Relaxed surfaces of Sc2Mn6S9 (P-31m)

Miller indices refer to the conventional cell with roughly a = 6.4 Å, c = 9.0 Å. A slab's termination, or an adsorbate's site, needn't be the most stable one. Unless it was free, the lattice is the bulk crystal's, which may come from another functional.

A (2-1-12) slab (24 Mn, 36 S and 8 Sc atoms), relaxed in r2SCAN:
68
Lattice="10.9602 0 0 0 11.0533 0 0 0 22.8288" pbc="T T F"
S 1.848 5.527 7.146
S 5.515 1.975 7.382
S 5.515 9.078 7.382
S 9.063 1.806 7.474
S 1.652 1.977 7.5
S 5.395 5.527 7.47
S 9.078 5.527 7.514
S 1.652 9.076 7.5
S 9.063 9.247 7.474
Sc 3.559 3.671 7.639
Sc 3.559 7.382 7.639
Mn 7.114 0 7.66
Mn 10.831 0 7.697
Mn 7.284 3.647 7.72
Mn 10.883 3.747 7.727
Mn 10.883 7.307 7.727
Mn 7.284 7.406 7.72
Mn 5.443 1.851 9.877
Mn 5.443 9.202 9.877
Sc 1.77 1.833 10.05
Mn 9.075 1.834 10.004
Mn 5.486 5.527 10.036
Sc 1.77 9.221 10.05
Mn 9.075 9.22 10.004
S 10.915 0 10.131
S 3.636 3.633 10.096
Mn 9.093 5.527 10.112
S 3.636 7.421 10.096
S 3.57 0 10.165
S 7.233 0 10.156
S 10.842 3.609 10.191
S 7.239 3.691 10.189
S 7.239 7.363 10.189
S 10.842 7.444 10.191
S 5.369 1.836 12.64
S 1.765 1.918 12.638
S 1.765 9.135 12.638
S 5.369 9.217 12.64
Mn 3.515 0 12.717
S 8.971 1.894 12.733
S 1.692 5.527 12.698
S 5.375 5.527 12.673
S 9.037 5.527 12.664
S 8.971 9.159 12.733
Mn 7.122 0 12.793
Mn 3.533 3.693 12.825
Sc 10.838 3.694 12.779
Mn 3.533 7.36 12.825
Sc 10.838 7.359 12.779
Mn 7.165 3.676 12.952
Mn 7.165 7.378 12.952
Mn 1.725 1.78 15.102
Mn 5.324 1.88 15.109
Mn 1.777 5.527 15.132
Mn 5.324 9.174 15.109
Mn 1.725 9.273 15.102
Sc 9.049 1.856 15.189
Mn 5.494 5.527 15.169
Sc 9.049 9.198 15.189
S 3.53 0 15.315
S 10.956 3.549 15.329
S 10.956 7.504 15.329
S 7.213 0 15.359
S 7.093 3.551 15.447
S 3.545 3.721 15.355
S 3.545 7.333 15.355
S 7.093 7.502 15.447
S 10.759 0 15.683

A (2-1-11) slab (48 Mn, 72 S and 16 Sc atoms), relaxed in r2SCAN:
136
Lattice="11.0533 0 0 0 18.9587 0 0 0 27.7539" pbc="T T F"
S 5.527 0.994 7.199
Sc 3.88 2.594 8.129
Sc 7.173 2.594 8.129
S 5.527 4.389 8.14
S 3.529 13.698 8.34
S 7.524 13.698 8.34
S 1.924 4.053 8.364
S 9.13 4.053 8.364
Mn 5.527 14.985 8.981
Mn 0 5.683 9.088
Mn 3.625 5.833 9.177
Mn 7.428 5.833 9.177
Mn 2.085 15.376 9.166
Mn 8.969 15.376 9.166
S 0 16.767 9.27
S 1.789 7.436 9.397
S 9.264 7.436 9.397
S 5.527 7.497 9.432
S 3.739 17.078 9.368
S 7.314 17.078 9.368
Mn 5.527 18.798 9.415
Mn 1.809 18.49 10.049
Mn 9.244 18.49 10.049
Mn 3.646 9.107 10.087
Mn 7.407 9.107 10.087
Mn 0 9.206 10.096
S 3.584 1.406 10.248
S 7.469 1.406 10.248
S 1.898 10.805 10.246
S 9.155 10.805 10.246
S 0 1.367 10.326
S 5.527 10.921 10.309
Sc 3.605 12.657 10.587
Sc 7.448 12.657 10.587
Sc 1.811 3.19 10.867
Sc 9.243 3.19 10.867
S 5.527 14.388 11.348
S 0 4.897 11.393
S 3.604 4.944 11.446
S 7.45 4.944 11.446
S 1.927 14.484 11.422
S 9.126 14.484 11.422
Mn 0 16.101 11.843
Mn 3.797 16.194 11.812
Mn 7.256 16.194 11.812
Mn 1.849 6.715 11.948
Mn 5.527 6.712 11.888
Mn 9.205 6.715 11.948
S 1.848 17.926 12.402
S 9.205 17.926 12.402
S 5.527 17.967 12.428
S 0 8.423 12.457
S 3.702 8.441 12.457
S 7.352 8.441 12.457
Mn 1.865 10.248 12.669
Mn 9.188 10.248 12.669
Mn 5.527 10.273 12.768
Mn 0 0.728 12.86
Mn 3.724 0.747 12.855
Mn 7.329 0.747 12.855
S 1.927 2.421 13.301
S 9.127 2.421 13.301
S 3.615 11.939 13.272
S 7.438 11.939 13.272
S 0 11.977 13.446
S 5.527 2.498 13.465
Sc 1.873 13.693 13.831
Sc 9.18 13.693 13.831
Sc 3.653 4.283 13.923
Sc 7.4 4.283 13.923
S 5.527 5.999 14.308
S 0 15.478 14.289
S 1.912 6.037 14.481
S 9.142 6.037 14.481
S 3.6 15.555 14.453
S 7.453 15.555 14.453
Mn 1.803 17.229 14.899
Mn 5.527 17.248 14.894
Mn 9.251 17.229 14.899
Mn 0 7.703 14.986
Mn 3.661 7.728 15.085
Mn 7.392 7.728 15.085
S 0 0.009 15.326
S 1.825 9.535 15.297
S 9.228 9.535 15.297
S 5.527 9.553 15.297
S 3.679 0.05 15.352
S 7.375 0.05 15.352
Mn 3.678 11.261 15.806
Mn 7.375 11.261 15.806
Mn 1.73 1.782 15.942
Mn 9.324 1.782 15.942
Mn 5.527 1.874 15.911
Mn 0 11.264 15.866
S 3.599 3.492 16.332
S 7.454 3.492 16.332
S 1.923 13.032 16.308
S 9.13 13.032 16.308
S 0 3.588 16.406
S 5.527 13.079 16.361
Sc 3.716 14.786 16.887
Sc 7.337 14.786 16.887
Sc 1.921 5.319 17.167
Sc 9.132 5.319 17.167
S 0 7.055 17.445
S 5.527 16.609 17.428
S 3.628 7.171 17.508
S 7.425 7.171 17.508
S 1.943 16.57 17.506
S 9.111 16.57 17.506
Mn 5.527 8.77 17.658
Mn 1.88 8.869 17.667
Mn 9.173 8.869 17.667
Mn 3.717 18.445 17.705
Mn 7.336 18.445 17.705
S 0 10.479 18.322
Mn 0 18.136 18.339
S 1.788 0.898 18.386
S 9.265 0.898 18.386
S 3.738 10.54 18.357
S 7.316 10.54 18.357
S 5.527 1.209 18.484
Mn 3.442 2.6 18.588
Mn 7.611 2.6 18.588
Mn 1.902 12.143 18.577
Mn 9.152 12.143 18.577
Mn 5.527 12.293 18.666
Mn 0 2.991 18.773
S 1.997 4.278 19.414
S 9.056 4.278 19.414
S 3.603 13.923 19.389
S 7.45 13.923 19.389
S 0 13.587 19.614
Sc 1.647 15.382 19.625
Sc 9.407 15.382 19.625
S 0 16.982 20.555

A (10-11) slab (36 Mn, 54 S and 12 Sc atoms), relaxed in r2SCAN:
102
Lattice="10.9602 0 0 3.6859 12.2113 0 0 0 29.0218" pbc="T T F"
S 1.642 0.112 7.555
S 3.577 6.038 8.111
Mn 3.783 10.703 8.074
S 10.898 5.686 8.197
Mn 6.924 10.846 8.194
S 12.785 11.944 8.196
S 7.288 5.782 8.317
S 9.022 11.914 8.295
Mn 12.626 7.032 9.079
Mn 5.424 7.065 9.125
Sc 9.172 7.092 9.13
Sc 7.241 1.147 9.195
Mn 10.942 1.29 9.187
Mn 3.731 1.394 9.397
S 5.53 2.962 9.514
S 7.247 9.008 9.542
S 9.075 2.819 9.838
S 10.957 8.921 9.761
S 3.688 9.083 9.754
S 1.845 2.84 9.868
Mn 3.636 4.689 10.076
Mn 10.987 4.611 10.361
Mn 12.761 10.677 10.417
Sc 7.237 4.558 10.482
Sc 9.154 10.528 10.527
Mn 5.445 10.422 10.86
S 7.184 12.086 11.305
S 10.926 0.059 11.369
S 5.349 6.082 11.381
S 9.161 6.109 11.393
S 12.772 6.162 11.429
S 10.957 12.197 11.354
Mn 10.971 7.823 12.103
Mn 1.77 1.809 12.177
Mn 9.104 1.763 12.152
Mn 3.609 7.782 12.209
S 7.305 3.449 12.906
S 10.893 3.381 12.946
S 9.148 9.541 12.907
S 12.767 9.49 12.911
S 3.558 3.42 13.023
S 5.392 9.502 13.055
Sc 5.422 4.974 13.723
Mn 9.076 5.022 13.735
Sc 7.298 11.186 13.708
Mn 1.758 4.979 13.778
Mn 10.93 11.126 13.764
Mn 3.597 11.155 13.77
S 1.79 0.621 14.412
S 5.402 0.56 14.54
S 9.057 0.579 14.493
S 3.617 6.726 14.482
S 10.923 6.707 14.529
S 7.229 6.665 14.61
Mn 7.262 2.307 15.244
Sc 3.598 2.312 15.299
Mn 10.904 2.264 15.287
Sc 5.407 8.311 15.313
Mn 9.108 8.342 15.252
Mn 12.736 8.372 15.258
S 5.462 3.866 15.999
S 7.313 9.995 15.967
S 1.715 3.837 16.115
S 9.087 3.905 16.076
S 3.558 9.957 16.115
S 10.898 10.007 16.111
Mn 7.25 5.477 16.845
Mn 9.096 11.716 16.813
Mn 10.875 5.523 16.87
Mn 12.695 11.675 16.919
S 7.208 1.124 17.592
S 3.671 1.204 17.641
S 10.819 1.177 17.629
S 9.054 7.227 17.653
S 12.709 7.301 17.668
S 5.521 7.411 17.717
Mn 7.26 9.076 18.162
Sc 1.783 2.728 18.54
Sc 3.551 8.969 18.495
Mn 10.905 8.821 18.605
Mn 8.992 2.675 18.66
Mn 5.384 2.597 18.946
S 7.175 4.446 19.154
S 10.905 4.467 19.184
S 9.017 10.415 19.268
S 12.709 10.576 19.261
S 3.49 4.325 19.507
S 5.458 10.489 19.479
Mn 5.289 5.892 19.625
Mn 9.038 5.996 19.835
Sc 12.739 6.139 19.827
Mn 3.596 0.221 19.897
Sc 10.808 0.194 19.892
Mn 7.354 0.254 19.943
S 1.731 1.504 20.705
S 3.684 7.584 20.727
S 9.082 1.601 20.825
S 10.881 7.553 20.825
Mn 5.781 8.652 20.828
S 5.442 1.249 20.911
Mn 8.923 8.795 20.948
S 7.377 7.175 21.467
